Relaxed structures: Pnma NiSi(111) on I-42d ZnSnSb2(110)

3 cells of NiSi(111) on 2 of ZnSnSb2(110), with [10-1] along [1-11]; the film is strained by +2.4% and −3.8% in the plane and +0.6% along its normal. The learned potential PET-MAD placed the film on the substrate, for up to three pairs of terminations. DFT then relaxed up to 6 Å on each side of the interface, with the rest of the substrate held and the rest of the film rigid, and the same atoms of each slab alone.

The strained slab of Pnma NiSi(111) alone (60 Ni and 60 Si atoms), relaxed in r2SCAN+rVV10:
120
Lattice="7.7172 0 0 2.5271 14.5356 0 0 0 25.6" pbc="T T F"
Si 7.023 2.887 7.102
Si 2.72 7.732 7.102
Si 6.135 12.577 7.101
Si 2.015 1.081 7.313
Si 2.752 3.352 7.335
Si 5.43 5.926 7.313
Si 6.167 8.197 7.335
Si 8.845 10.772 7.313
Si 9.582 13.042 7.335
Ni 7.503 0.7 7.389
Ni 3.2 5.545 7.389
Ni 6.615 10.39 7.389
Si 5.219 1.324 7.642
Ni 4.95 3.653 7.621
Si 8.634 6.169 7.642
Ni 8.364 8.498 7.621
Si 4.331 11.014 7.642
Ni 4.062 13.344 7.62
Ni 7.082 4.749 8.474
Ni 2.78 9.594 8.474
Ni 6.195 14.439 8.474
Ni 0.933 2.613 8.785
Ni 4.348 7.458 8.785
Ni 7.762 12.303 8.785
Si 7.069 1.08 9.525
Si 2.767 5.925 9.525
Si 6.182 10.77 9.525
Ni 3.177 3.696 9.715
Ni 6.591 8.541 9.714
Ni 10.006 13.387 9.714
Si 5.45 3.864 9.848
Si 8.865 8.71 9.848
Si 4.562 13.555 9.848
Si 2.595 1.473 9.858
Si 6.01 6.318 9.858
Si 9.425 11.163 9.858
Ni 4.841 1.661 10.047
Ni 8.255 6.506 10.046
Ni 3.953 11.351 10.047
Si 0.915 4.294 10.227
Si 4.33 9.139 10.227
Si 7.745 13.985 10.227
Ni 7.089 2.734 11.044
Ni 2.787 7.579 11.044
Ni 6.202 12.424 11.044
Ni 0.957 0.626 11.233
Ni 4.372 5.471 11.233
Ni 7.787 10.316 11.233
Si 2.802 3.896 11.966
Si 6.216 8.741 11.966
Si 9.631 13.586 11.966
Ni 3.178 1.685 12.199
Ni 6.593 6.531 12.199
Ni 2.291 11.376 12.199
Si 5.457 1.848 12.326
Si 8.872 6.693 12.326
Si 4.569 11.538 12.326
Si 5.998 4.319 12.407
Si 1.695 9.164 12.407
Si 5.11 14.009 12.407
Ni 8.275 4.479 12.534
Ni 3.972 9.324 12.534
Ni 7.387 14.169 12.534
Si 0.932 2.271 12.756
Si 4.347 7.116 12.756
Si 7.761 11.961 12.756
Ni 7.084 0.708 13.464
Ni 2.782 5.553 13.464
Ni 6.197 10.399 13.464
Ni 4.374 3.409 13.704
Ni 7.789 8.255 13.704
Ni 3.487 13.1 13.704
Si 2.805 1.891 14.497
Si 6.22 6.736 14.497
Si 9.635 11.582 14.497
Ni 6.61 4.507 14.683
Ni 2.308 9.352 14.683
Ni 5.723 14.197 14.683
Si 6.048 2.287 14.833
Si 1.745 7.132 14.833
Si 5.16 11.977 14.833
Si 1.155 4.681 14.862
Si 4.57 9.527 14.862
Si 7.985 14.372 14.862
Ni 0.587 2.464 15.038
Ni 4.002 7.309 15.038
Ni 7.417 12.154 15.038
Si 0.923 0.23 15.157
Si 4.338 5.075 15.157
Si 7.752 9.92 15.157
Ni 2.777 3.554 16.037
Ni 6.192 8.4 16.037
Ni 9.607 13.245 16.037
Ni 4.409 1.485 16.145
Ni 7.824 6.33 16.145
Ni 3.522 11.175 16.145
Si 6.16 4.799 16.927
Si 1.858 9.644 16.927
Si 5.272 14.489 16.927
Ni 6.566 2.578 17.056
Ni 2.263 7.423 17.056
Ni 5.678 12.268 17.056
Ni 0.585 0.633 17.318
Ni 3.999 5.478 17.318
Ni 7.414 10.323 17.318
Si 6.074 0.389 17.38
Si 1.772 5.234 17.38
Si 5.186 10.08 17.38
Si 1.029 2.852 17.469
Si 4.444 7.697 17.469
Si 7.859 12.542 17.469
Si 4.454 3.223 17.742
Si 7.869 8.069 17.742
Si 3.567 12.914 17.742
Ni 2.829 1.8 18.107
Ni 6.244 6.645 18.107
Ni 9.659 11.49 18.107
Ni 7.724 4.55 18.438
Ni 3.421 9.395 18.438
Ni 6.836 14.241 18.438
